Relaxed crystal structures

FeAs4 (C2/m), relaxed in r2SCAN:
{"group": "C2/m", "cell": {"a": 10.292, "b": 3.753, "c": 4.955, "beta": 108.92}, "sites": [["Fe", "2a", 0, 0, 0], ["As", "4i", 0.2209, 0, 0.323], ["As", "4i", 0.4419, 0, 0.2364]]}

RuSb4 (C2/m), relaxed in r2SCAN:
{"group": "C2/m", "cell": {"a": 11.805, "b": 4.234, "c": 5.629, "beta": 109.27}, "sites": [["Ru", "2a", 0, 0, 0], ["Sb", "4i", 0.2185, 0, 0.3157], ["Sb", "4i", 0.4438, 0, 0.2301]]}

FeSb4 (C2/m), relaxed in r2SCAN:
{"group": "C2/m", "cell": {"a": 12.024, "b": 4.153, "c": 5.673, "beta": 109.63}, "sites": [["Fe", "2a", 0, 0, 0], ["Sb", "4i", 0.2146, 0, 0.3106], ["Sb", "4i", 0.44, 0, 0.2282]]}

FeSb4 (C2/m), no spin, relaxed in r2SCAN:
{"group": "C2/m", "cell": {"a": 11.647, "b": 4.101, "c": 5.594, "beta": 109.89}, "sites": [["Fe", "2a", 0, 0, 0], ["Sb", "4i", 0.2146, 0, 0.3081], ["Sb", "4i", 0.4448, 0, 0.2247]]}

FeSb4 (C2/m), relaxed in PBEsol:
{"group": "C2/m", "cell": {"a": 11.641, "b": 4.006, "c": 5.594, "beta": 110.24}, "sites": [["Fe", "2a", 0, 0, 0], ["Sb", "4i", 0.2134, 0, 0.3014], ["Sb", "4i", 0.4454, 0, 0.2236]]}

RuAs4 (C2/m), relaxed in r2SCAN:
{"group": "C2/m", "cell": {"a": 10.462, "b": 3.898, "c": 5.04, "beta": 108.12}, "sites": [["Ru", "2a", 0, 0, 0], ["As", "4i", 0.2251, 0, 0.3318], ["As", "4i", 0.441, 0, 0.2445]]}

OsAs4 (C2/m), relaxed in r2SCAN:
{"group": "C2/m", "cell": {"a": 10.431, "b": 3.933, "c": 5.034, "beta": 107.89}, "sites": [["Os", "2a", 0, 0, 0], ["As", "4i", 0.2251, 0, 0.3336], ["As", "4i", 0.4414, 0, 0.2429]]}

OsSb4 (C2/m), relaxed in r2SCAN:
{"group": "C2/m", "cell": {"a": 11.793, "b": 4.252, "c": 5.637, "beta": 109.18}, "sites": [["Os", "2a", 0, 0, 0], ["Sb", "4i", 0.2191, 0, 0.3172], ["Sb", "4i", 0.4446, 0, 0.2299]]}
